Relaxed structures from a DFT study of Si substituting for Mo at the (114)[1-10] symmetric tilt grain boundary in C11b MoSi2

They can include metastable forms and reference structures, such as a clean host or a free molecule. Learned potentials proposed many of the starting structures, and made any amorphous part.

A slab (47 Mo and 97 Si atoms, net moment 0.9 μB), relaxed in r2SCAN with the first 24 atoms held:
144
Lattice="6.792 -5.9819 0 6.792 5.9819 0 0 0 35.92" pbc="T T F"
Si 2.052 0.13 16.226
Si 6.58 0.13 16.226
Si 11.108 0.13 16.226
Si 6.548 -2.53 16.537
Si 4.284 3.452 16.537
Si 8.812 3.452 16.537
Mo 6.553 -5.111 17.121
Mo 4.289 0.871 17.121
Mo 8.817 0.871 17.121
Si 4.532 -1.551 17.494
Si 9.06 -1.551 17.494
Si 6.796 4.431 17.494
Si 7.612 -3.339 18.455
Si 5.348 2.643 18.455
Si 9.876 2.643 18.455
Mo 2.321 -0.945 18.718
Mo 6.849 -0.945 18.718
Mo 11.377 -0.945 18.718
Si 2.659 1.523 19.21
Si 7.187 1.523 19.21
Si 11.715 1.523 19.21
Si 4.719 -1.729 19.872
Si 9.247 -1.729 19.872
Si 6.983 4.253 19.872
Si 8.843 0.453 5.804
Si 4.303 -2.656 6.416
Si 6.634 3.329 6.415
Mo 6.662 0.899 6.86
Mo 11.024 0.897 6.862
Si 2.051 0.905 7.003
Si 2.056 -1.64 7.248
Si 6.63 -1.664 7.254
Si 11.06 -1.667 7.254
Si 6.462 -4.153 7.609
Si 4.431 1.831 7.602
Si 8.843 1.801 7.766
Mo 4.328 -0.799 8.241
Mo 6.566 5.185 8.242
Mo 8.843 -0.78 8.288
Si 4.313 -3.389 8.782
Si 8.844 -3.291 8.774
Si 6.578 2.594 8.78
Si 6.6 0.042 9.231
Si 11.087 0.041 9.232
Si 2.052 0.037 9.294
Mo 6.573 -2.519 9.72
Mo 4.321 3.462 9.721
Mo 8.843 3.501 9.72
Si 6.575 -5.051 10.203
Si 4.321 0.931 10.202
Si 8.843 0.902 10.225
Si 4.323 -1.636 10.681
Si 8.844 -1.646 10.71
Si 6.572 4.346 10.682
Mo 2.052 1.781 11.21
Mo 6.588 1.776 11.22
Mo 11.101 1.776 11.22
Si 2.052 -0.778 11.727
Si 6.578 -0.784 11.71
Si 11.109 -0.784 11.71
Si 6.572 -3.361 12.185
Si 4.325 2.621 12.185
Si 8.845 2.62 12.189
Mo 4.318 0.064 12.674
Mo 8.843 0.06 12.68
Mo 13.368 0.064 12.675
Si 4.315 -2.505 13.209
Si 8.842 -2.509 13.213
Si 6.578 3.477 13.209
Si 2.05 0.912 13.676
Si 6.581 0.907 13.68
Si 11.104 0.906 13.68
Mo 2.054 -1.632 14.177
Mo 6.582 -1.635 14.176
Mo 11.109 -1.635 14.176
Si 6.581 -4.227 14.68
Si 4.318 1.754 14.68
Si 8.845 1.756 14.682
Si 4.311 -0.773 15.113
Si 8.839 -0.775 15.116
Si 6.575 5.209 15.113
Mo 4.327 -3.341 15.623
Mo 8.854 -3.342 15.625
Mo 6.591 2.641 15.623
Mo 7.046 -5.198 20.284
Mo 4.782 0.784 20.284
Mo 9.31 0.784 20.284
Si 6.972 -2.632 20.782
Si 4.707 3.349 20.781
Si 9.236 3.349 20.781
Si 2.488 -0.047 21.236
Si 7.016 -0.047 21.236
Si 11.544 -0.047 21.236
Mo 4.739 -3.473 21.733
Mo 9.266 -3.473 21.733
Mo 7.003 2.509 21.733
Si 4.746 -0.902 22.273
Si 9.274 -0.902 22.273
Si 7.01 5.08 22.273
Si 7.004 -4.332 22.712
Si 4.74 1.65 22.712
Si 9.268 1.65 22.712
Mo 2.486 -1.769 23.214
Mo 7.014 -1.769 23.214
Mo 11.542 -1.769 23.214
Si 2.48 0.79 23.737
Si 7.008 0.79 23.737
Si 11.536 0.79 23.737
Si 4.748 -2.625 24.199
Si 9.276 -2.626 24.199
Si 7.012 3.357 24.199
Mo 0.218 -0.057 24.689
Mo 4.746 -0.057 24.69
Mo 9.274 -0.057 24.689
Si 7.013 -3.47 25.228
Si 4.749 2.511 25.228
Si 9.277 2.511 25.228
Si 2.482 -0.901 25.708
Si 7.01 -0.901 25.708
Si 11.538 -0.901 25.708
Mo 2.482 1.649 26.192
Mo 7.01 1.649 26.192
Mo 11.538 1.649 26.192
Si 4.746 -1.772 26.679
Si 9.273 -1.772 26.679
Si 7.009 4.21 26.679
Si 7.032 -5.211 27.12
Si 4.768 0.771 27.12
Si 9.296 0.771 27.12
Mo 7.006 -2.631 27.639
Mo 4.742 3.351 27.639
Mo 9.271 3.351 27.639
Si 2.471 -0.079 28.255
Si 6.999 -0.079 28.255
Si 11.527 -0.079 28.255
Si 4.683 -3.392 28.65
Si 9.211 -3.392 28.65
Si 6.947 2.59 28.65
Mo 4.743 -0.886 29.03
Mo 9.271 -0.886 29.03
Mo 7.007 5.096 29.03
Si 6.708 -4.49 29.422
Si 4.444 1.492 29.422
Si 8.972 1.492 29.422

A slab (48 Mo and 96 Si atoms, net moment 1.6 μB), relaxed in r2SCAN with the first 24 atoms held:
144
Lattice="6.792 -5.9819 0 6.792 5.9819 0 0 0 35.92" pbc="T T F"
Si 2.052 0.13 16.226
Si 6.58 0.13 16.226
Si 11.108 0.13 16.226
Si 6.548 -2.53 16.537
Si 4.284 3.452 16.537
Si 8.812 3.452 16.537
Mo 6.553 -5.111 17.121
Mo 4.289 0.871 17.121
Mo 8.817 0.871 17.121
Si 4.532 -1.551 17.494
Si 9.06 -1.551 17.494
Si 6.796 4.431 17.494
Si 7.612 -3.339 18.455
Si 5.348 2.643 18.455
Si 9.876 2.643 18.455
Mo 2.321 -0.945 18.718
Mo 6.849 -0.945 18.718
Mo 11.377 -0.945 18.718
Si 2.659 1.523 19.21
Si 7.187 1.523 19.21
Si 11.715 1.523 19.21
Si 4.719 -1.729 19.872
Si 9.247 -1.729 19.872
Si 6.983 4.253 19.872
Si 8.844 0.52 5.832
Si 4.542 -2.689 6.501
Si 6.326 3.285 6.501
Mo 2.053 0.909 6.891
Mo 6.645 0.892 6.872
Mo 11.044 0.897 6.87
Si 2.054 -1.534 7.219
Si 6.626 -1.639 7.282
Si 11.06 -1.633 7.284
Si 6.603 -4.237 7.655
Si 4.294 1.743 7.657
Si 8.845 1.837 7.768
Mo 4.36 -0.812 8.271
Mo 8.845 -0.778 8.267
Mo 6.538 5.168 8.27
Si 8.844 -3.32 8.66
Si 4.321 -3.398 8.808
Si 6.58 2.585 8.807
Si 6.591 0.038 9.245
Si 11.1 0.039 9.244
Si 2.053 0.07 9.211
Mo 6.578 -2.511 9.735
Mo 4.319 3.471 9.734
Mo 8.845 3.488 9.715
Si 6.583 -5.05 10.193
Si 4.315 0.932 10.194
Si 8.845 0.896 10.224
Si 8.845 -1.666 10.689
Si 4.325 -1.638 10.689
Si 6.572 4.345 10.688
Mo 2.053 1.772 11.21
Mo 6.587 1.773 11.226
Mo 11.104 1.773 11.226
Si 2.053 -0.779 11.704
Si 6.584 -0.789 11.71
Si 11.106 -0.789 11.71
Si 6.582 -3.365 12.181
Si 4.317 2.618 12.18
Si 8.846 2.624 12.183
Mo 4.318 0.062 12.68
Mo 8.844 0.061 12.684
Mo 13.37 0.062 12.68
Si 4.317 -2.508 13.211
Si 8.843 -2.51 13.205
Si 6.578 3.474 13.211
Si 2.051 0.911 13.668
Si 6.58 0.904 13.68
Si 11.106 0.904 13.681
Mo 2.055 -1.634 14.178
Mo 6.583 -1.636 14.182
Mo 11.11 -1.636 14.182
Si 6.582 -4.227 14.677
Si 4.317 1.754 14.677
Si 8.845 1.756 14.678
Si 4.312 -0.773 15.112
Si 8.84 -0.776 15.114
Si 6.576 5.209 15.112
Mo 4.327 -3.341 15.629
Mo 8.855 -3.342 15.626
Mo 6.591 2.641 15.629
Mo 7.045 -5.198 20.284
Mo 4.781 0.784 20.284
Mo 9.309 0.784 20.284
Si 6.971 -2.632 20.782
Si 4.707 3.35 20.782
Si 9.235 3.35 20.782
Si 2.488 -0.047 21.236
Si 7.016 -0.047 21.236
Si 11.544 -0.047 21.236
Mo 4.738 -3.473 21.735
Mo 9.266 -3.473 21.735
Mo 7.002 2.509 21.735
Si 4.745 -0.902 22.273
Si 9.273 -0.902 22.273
Si 7.01 5.08 22.273
Si 7.003 -4.332 22.713
Si 4.739 1.65 22.713
Si 9.267 1.65 22.713
Mo 2.486 -1.769 23.215
Mo 7.014 -1.769 23.215
Mo 11.542 -1.769 23.215
Si 2.48 0.79 23.738
Si 7.008 0.79 23.738
Si 11.536 0.79 23.738
Si 4.748 -2.626 24.2
Si 9.276 -2.626 24.2
Si 7.012 3.356 24.2
Mo 0.217 -0.057 24.69
Mo 4.745 -0.057 24.69
Mo 9.273 -0.057 24.69
Si 7.013 -3.47 25.229
Si 4.749 2.511 25.229
Si 9.277 2.511 25.229
Si 2.482 -0.901 25.708
Si 7.01 -0.901 25.708
Si 11.538 -0.901 25.708
Mo 2.482 1.649 26.193
Mo 7.01 1.649 26.193
Mo 11.538 1.649 26.193
Si 4.745 -1.772 26.679
Si 9.273 -1.772 26.679
Si 7.009 4.21 26.679
Si 7.031 -5.211 27.121
Si 4.768 0.771 27.121
Si 9.296 0.771 27.121
Mo 7.006 -2.631 27.64
Mo 4.742 3.351 27.639
Mo 9.27 3.351 27.639
Si 2.47 -0.079 28.255
Si 6.998 -0.079 28.255
Si 11.527 -0.079 28.255
Si 4.682 -3.392 28.651
Si 9.21 -3.393 28.651
Si 6.946 2.59 28.651
Mo 4.743 -0.886 29.031
Mo 9.271 -0.886 29.031
Mo 7.007 5.096 29.031
Si 6.709 -4.49 29.423
Si 4.444 1.492 29.423
Si 8.972 1.492 29.422

A slab (47 Mo and 97 Si atoms, net moment 0.8 μB), relaxed in r2SCAN with the first 24 atoms held:
144
Lattice="6.792 -5.9819 0 6.792 5.9819 0 0 0 35.92" pbc="T T F"
Si 2.052 0.13 16.226
Si 6.58 0.13 16.226
Si 11.108 0.13 16.226
Si 6.548 -2.53 16.537
Si 4.284 3.452 16.537
Si 8.812 3.452 16.537
Mo 6.553 -5.111 17.121
Mo 4.289 0.871 17.121
Mo 8.817 0.871 17.121
Si 4.532 -1.551 17.494
Si 9.06 -1.551 17.494
Si 6.796 4.431 17.494
Si 7.612 -3.339 18.455
Si 5.348 2.643 18.455
Si 9.876 2.643 18.455
Mo 2.321 -0.945 18.718
Mo 6.849 -0.945 18.718
Mo 11.377 -0.945 18.718
Si 2.659 1.523 19.21
Si 7.187 1.523 19.21
Si 11.715 1.523 19.21
Si 4.719 -1.729 19.872
Si 9.247 -1.729 19.872
Si 6.983 4.253 19.872
Si 4.02 -2.664 6.495
Si 8.548 -2.664 6.495
Si 6.284 3.318 6.495
Mo 2.044 0.941 6.883
Mo 6.572 0.942 6.883
Mo 11.1 0.941 6.883
Si 1.987 -1.564 7.262
Si 6.515 -1.564 7.262
Si 11.043 -1.564 7.262
Si 6.565 -4.23 7.66
Si 4.301 1.752 7.66
Si 8.829 1.752 7.66
Mo 4.31 -0.801 8.267
Mo 8.838 -0.801 8.267
Mo 6.574 5.181 8.267
Si 4.334 -3.384 8.798
Si 8.861 -3.384 8.798
Si 6.597 2.598 8.798
Si 2.049 0.057 9.236
Si 6.577 0.057 9.235
Si 11.105 0.057 9.236
Mo 6.577 -2.504 9.715
Mo 4.313 3.478 9.715
Mo 8.841 3.478 9.715
Si 6.579 -5.054 10.209
Si 4.315 0.928 10.209
Si 8.843 0.927 10.21
Si 4.317 -1.641 10.687
Si 8.845 -1.641 10.688
Si 6.581 4.341 10.687
Mo 2.049 1.774 11.225
Mo 6.577 1.774 11.225
Mo 11.105 1.774 11.225
Si 2.052 -0.785 11.707
Si 6.58 -0.785 11.707
Si 11.107 -0.785 11.707
Si 6.579 -3.359 12.182
Si 4.315 2.623 12.182
Si 8.843 2.623 12.182
Mo 4.314 0.063 12.679
Mo 8.842 0.063 12.679
Mo 13.37 0.063 12.679
Si 4.314 -2.508 13.211
Si 8.841 -2.508 13.211
Si 6.577 3.474 13.211
Si 2.05 0.905 13.679
Si 6.578 0.905 13.679
Si 11.106 0.905 13.679
Mo 2.053 -1.634 14.179
Mo 6.581 -1.634 14.179
Mo 11.109 -1.634 14.179
Si 6.581 -4.227 14.678
Si 4.317 1.755 14.678
Si 8.845 1.755 14.678
Si 4.311 -0.773 15.114
Si 8.839 -0.773 15.114
Si 6.575 5.209 15.113
Mo 4.326 -3.342 15.627
Mo 8.854 -3.342 15.627
Mo 6.59 2.64 15.627
Mo 7.045 -5.199 20.288
Mo 4.782 0.784 20.287
Mo 9.309 0.782 20.286
Si 6.971 -2.632 20.781
Si 9.235 3.347 20.778
Si 4.708 3.35 20.783
Si 2.488 -0.046 21.231
Si 7.016 -0.047 21.233
Si 11.544 -0.048 21.234
Mo 4.738 -3.475 21.736
Mo 9.266 -3.472 21.738
Mo 7.002 2.508 21.738
Si 4.741 -0.9 22.272
Si 9.272 -0.895 22.277
Si 7.01 5.082 22.273
Si 7.001 -4.33 22.713
Si 9.266 1.649 22.71
Si 4.739 1.652 22.715
Mo 2.484 -1.773 23.212
Mo 7.011 -1.768 23.218
Mo 11.542 -1.768 23.222
Si 2.48 0.787 23.732
Si 7.001 0.787 23.735
Si 11.544 0.787 23.735
Si 4.746 -2.627 24.195
Si 9.274 -2.621 24.181
Si 7.007 3.358 24.197
Mo 0.225 -0.056 24.694
Mo 4.739 -0.057 24.692
Mo 9.274 -0.052 24.706
Si 7 -3.467 25.232
Si 4.752 2.516 25.238
Si 9.272 2.504 25.204
Si 2.478 -0.929 25.688
Si 7.004 -0.902 25.709
Si 11.541 -0.898 25.724
Mo 7.003 1.631 26.19
Mo 11.543 1.632 26.183
Mo 2.48 1.67 26.189
Si 9.271 -1.796 26.623
Si 4.729 -1.791 26.678
Si 7.029 4.2 26.685
Si 6.994 -5.217 27.143
Si 4.725 0.766 27.142
Si 9.281 0.866 27.152
Mo 9.272 3.373 27.613
Mo 6.998 -2.626 27.659
Mo 4.766 3.344 27.672
Si 2.481 -0.035 28.149
Si 6.893 -0.03 28.266
Si 11.648 0.012 28.338
Si 4.702 -3.501 28.657
Si 9.318 -3.458 28.662
Si 7.1 2.502 28.661
Si 9.264 -0.92 28.918
Mo 4.656 -0.942 29.048
Mo 7.085 5.056 29.055
Si 7.233 -4.478 29.498
Si 4.969 1.467 29.512
Si 2.477 -1.374 30.118

A slab (48 Mo and 96 Si atoms, net moment 1.6 μB), relaxed in r2SCAN with the first 24 atoms held:
144
Lattice="6.792 -5.9819 0 6.792 5.9819 0 0 0 35.92" pbc="T T F"
Si 2.052 0.13 16.226
Si 6.58 0.13 16.226
Si 11.108 0.13 16.226
Si 6.548 -2.53 16.537
Si 4.284 3.452 16.537
Si 8.812 3.452 16.537
Mo 6.553 -5.111 17.121
Mo 4.289 0.871 17.121
Mo 8.817 0.871 17.121
Si 4.532 -1.551 17.494
Si 9.06 -1.551 17.494
Si 6.796 4.431 17.494
Si 7.612 -3.339 18.455
Si 5.348 2.643 18.455
Si 9.876 2.643 18.455
Mo 2.321 -0.945 18.718
Mo 6.849 -0.945 18.718
Mo 11.377 -0.945 18.718
Si 2.659 1.523 19.21
Si 7.187 1.523 19.21
Si 11.715 1.523 19.21
Si 4.719 -1.729 19.872
Si 9.247 -1.729 19.872
Si 6.983 4.253 19.872
Si 4.022 -2.664 6.495
Si 8.55 -2.664 6.495
Si 6.285 3.318 6.495
Mo 2.047 0.941 6.883
Mo 6.575 0.941 6.883
Mo 11.103 0.941 6.883
Si 1.99 -1.564 7.262
Si 6.518 -1.564 7.262
Si 11.045 -1.564 7.262
Si 6.567 -4.23 7.659
Si 4.303 1.751 7.659
Si 8.831 1.751 7.659
Mo 4.312 -0.801 8.266
Mo 8.84 -0.801 8.266
Mo 6.576 5.181 8.266
Si 4.335 -3.384 8.798
Si 8.863 -3.384 8.798
Si 6.599 2.598 8.798
Si 2.051 0.057 9.235
Si 6.579 0.057 9.235
Si 11.107 0.057 9.235
Mo 6.579 -2.504 9.714
Mo 4.315 3.478 9.714
Mo 8.843 3.478 9.714
Si 6.581 -5.055 10.209
Si 4.317 0.927 10.209
Si 8.845 0.927 10.209
Si 4.318 -1.641 10.687
Si 8.846 -1.641 10.687
Si 6.582 4.341 10.687
Mo 2.051 1.774 11.224
Mo 6.579 1.774 11.224
Mo 11.107 1.774 11.224
Si 2.053 -0.785 11.706
Si 6.581 -0.785 11.707
Si 11.109 -0.785 11.707
Si 6.58 -3.359 12.182
Si 4.316 2.623 12.182
Si 8.844 2.623 12.182
Mo 4.315 0.063 12.678
Mo 8.843 0.063 12.678
Mo 13.371 0.063 12.678
Si 4.315 -2.508 13.21
Si 8.842 -2.508 13.21
Si 6.579 3.474 13.21
Si 2.051 0.905 13.679
Si 6.579 0.905 13.679
Si 11.107 0.905 13.679
Mo 2.054 -1.634 14.178
Mo 6.582 -1.634 14.178
Mo 11.11 -1.634 14.178
Si 6.581 -4.227 14.678
Si 4.317 1.755 14.678
Si 8.845 1.755 14.678
Si 4.312 -0.773 15.113
Si 8.839 -0.773 15.113
Si 6.575 5.209 15.113
Mo 4.327 -3.341 15.626
Mo 8.855 -3.341 15.626
Mo 6.591 2.641 15.626
Mo 7.046 -5.199 20.281
Mo 4.781 0.783 20.28
Mo 9.31 0.782 20.283
Si 6.971 -2.632 20.783
Si 4.707 3.35 20.783
Si 9.235 3.346 20.78
Si 2.487 -0.046 21.236
Si 7.016 -0.048 21.236
Si 11.543 -0.048 21.237
Mo 4.738 -3.475 21.73
Mo 9.266 -3.474 21.734
Mo 7.003 2.506 21.729
Si 4.743 -0.904 22.271
Si 9.272 -0.897 22.284
Si 7.01 5.078 22.272
Si 7.001 -4.333 22.712
Si 4.74 1.649 22.711
Si 9.267 1.647 22.717
Mo 2.485 -1.772 23.208
Mo 7.011 -1.771 23.211
Mo 11.543 -1.771 23.212
Si 2.479 0.791 23.736
Si 7.009 0.783 23.738
Si 11.534 0.783 23.739
Si 4.743 -2.631 24.196
Si 9.274 -2.621 24.202
Si 7.013 3.351 24.196
Mo 0.222 -0.059 24.687
Mo 4.741 -0.059 24.687
Mo 9.274 -0.062 24.703
Si 6.999 -3.467 25.227
Si 4.754 2.514 25.227
Si 9.273 2.483 25.227
Si 2.48 -0.933 25.69
Si 7.011 -0.897 25.725
Si 11.533 -0.897 25.725
Mo 7.007 1.641 26.173
Mo 11.538 1.641 26.174
Mo 2.481 1.657 26.191
Si 4.737 -1.789 26.667
Si 9.273 -1.763 26.704
Si 7.017 4.192 26.668
Si 7.011 -5.227 27.11
Si 4.744 0.755 27.11
Si 9.273 0.838 27.271
Mo 6.965 -2.647 27.635
Mo 4.789 3.336 27.635
Mo 9.274 3.378 27.636
Si 2.481 0.013 28.153
Si 7.032 -0.094 28.255
Si 11.513 -0.095 28.256
Si 4.687 -3.459 28.627
Si 7.069 2.52 28.628
Si 9.273 -3.369 28.688
Mo 4.68 -0.935 29.042
Mo 9.272 -0.928 29.023
Mo 7.073 5.045 29.042
Si 6.722 -4.53 29.414
Si 5.024 1.454 29.414
Si 2.48 -1.308 30.087

A slab (47 Mo and 97 Si atoms, net moment 0.3 μB), relaxed in r2SCAN with the first 24 atoms held:
144
Lattice="6.792 -5.9819 0 6.792 5.9819 0 0 0 35.92" pbc="T T F"
Si 2.052 0.13 16.226
Si 6.58 0.13 16.226
Si 11.108 0.13 16.226
Si 6.548 -2.53 16.537
Si 4.284 3.452 16.537
Si 8.812 3.452 16.537
Mo 6.553 -5.111 17.121
Mo 4.289 0.871 17.121
Mo 8.817 0.871 17.121
Si 4.532 -1.551 17.494
Si 9.06 -1.551 17.494
Si 6.796 4.431 17.494
Si 7.612 -3.339 18.455
Si 5.348 2.643 18.455
Si 9.876 2.643 18.455
Mo 2.321 -0.945 18.718
Mo 6.849 -0.945 18.718
Mo 11.377 -0.945 18.718
Si 2.659 1.523 19.21
Si 7.187 1.523 19.21
Si 11.715 1.523 19.21
Si 4.719 -1.729 19.872
Si 9.247 -1.729 19.872
Si 6.983 4.253 19.872
Si 8.844 -0.055 5.83
Si 8.657 -2.455 6.262
Si 4.112 -2.727 6.475
Si 6.822 3.262 6.492
Mo 6.628 0.886 6.864
Mo 11.06 0.873 6.859
Mo 2.057 0.998 6.857
Si 2.059 -1.493 7.175
Si 6.571 -1.621 7.283
Si 11.09 -1.634 7.284
Si 4.297 1.785 7.613
Si 6.603 -4.234 7.655
Si 8.847 1.76 7.678
Mo 4.324 -0.819 8.239
Mo 8.842 -0.8 8.337
Mo 6.578 5.167 8.252
Si 8.852 -3.332 8.715
Si 4.335 -3.395 8.797
Si 6.548 2.587 8.805
Si 6.595 0.047 9.231
Si 11.095 0.046 9.231
Si 2.052 0.082 9.196
Mo 6.569 -2.52 9.733
Mo 4.322 3.465 9.733
Mo 8.844 3.491 9.707
Si 6.585 -5.06 10.201
Si 4.312 0.926 10.196
Si 8.844 0.928 10.22
Si 8.842 -1.668 10.728
Si 4.315 -1.64 10.675
Si 6.583 4.341 10.682
Mo 2.052 1.773 11.219
Mo 6.579 1.769 11.231
Mo 11.109 1.768 11.23
Si 2.053 -0.782 11.691
Si 6.576 -0.787 11.706
Si 11.11 -0.788 11.708
Si 6.581 -3.363 12.183
Si 4.315 2.619 12.184
Si 8.845 2.627 12.173
Mo 4.314 0.061 12.677
Mo 8.843 0.062 12.688
Mo 13.372 0.06 12.679
Si 4.315 -2.508 13.206
Si 8.842 -2.511 13.213
Si 6.578 3.473 13.209
Si 2.051 0.907 13.671
Si 6.579 0.904 13.679
Si 11.106 0.905 13.679
Mo 2.054 -1.633 14.178
Mo 6.582 -1.636 14.184
Mo 11.11 -1.636 14.184
Si 6.581 -4.228 14.677
Si 4.317 1.753 14.677
Si 8.845 1.757 14.676
Si 4.311 -0.773 15.111
Si 8.839 -0.774 15.115
Si 6.576 5.208 15.112
Mo 4.326 -3.341 15.629
Mo 8.855 -3.343 15.63
Mo 6.591 2.64 15.63
Mo 7.043 -5.198 20.285
Mo 4.782 0.783 20.285
Mo 9.308 0.784 20.29
Si 6.971 -2.631 20.784
Si 9.234 3.349 20.781
Si 4.706 3.35 20.781
Si 2.488 -0.046 21.231
Si 7.017 -0.048 21.235
Si 11.541 -0.046 21.235
Mo 4.735 -3.474 21.74
Mo 9.266 -3.471 21.736
Mo 7.002 2.507 21.736
Si 4.744 -0.9 22.273
Si 9.27 -0.904 22.279
Si 7.007 5.081 22.27
Si 7.004 -4.33 22.711
Si 9.265 1.647 22.716
Si 4.736 1.652 22.711
Mo 2.484 -1.772 23.213
Mo 7.016 -1.766 23.218
Mo 11.533 -1.765 23.215
Si 2.479 0.788 23.727
Si 6.997 0.789 23.735
Si 11.539 0.79 23.739
Si 4.749 -2.622 24.197
Si 9.272 -2.617 24.217
Si 7.006 3.359 24.191
Mo 0.221 -0.056 24.681
Mo 4.74 -0.059 24.686
Mo 9.27 -0.059 24.74
Si 7.015 -3.468 25.225
Si 4.741 2.509 25.222
Si 9.267 2.527 25.223
Si 2.487 -0.895 25.707
Si 7.005 -0.899 25.722
Si 11.529 -0.911 25.699
Mo 2.485 1.647 26.175
Mo 11.545 1.644 26.193
Mo 6.985 1.66 26.164
Si 4.731 -1.769 26.682
Si 7.014 4.22 26.656
Si 9.276 -1.797 26.757
Si 7.036 -5.216 27.125
Si 4.767 0.77 27.14
Si 9.284 0.853 27.091
Mo 7 -2.647 27.636
Mo 4.754 3.344 27.649
Mo 9.259 3.35 27.613
Si 6.958 -0.117 28.223
Si 11.621 -0.086 28.192
Si 2.48 -0.069 28.265
Si 9.214 -3.453 28.598
Si 7.018 2.597 28.619
Si 4.665 -3.427 28.671
Mo 4.722 -0.9 29.031
Mo 7.031 5.101 29.014
Si 6.845 -4.46 29.438
Si 8.864 1.086 29.399
Si 4.451 1.495 29.459
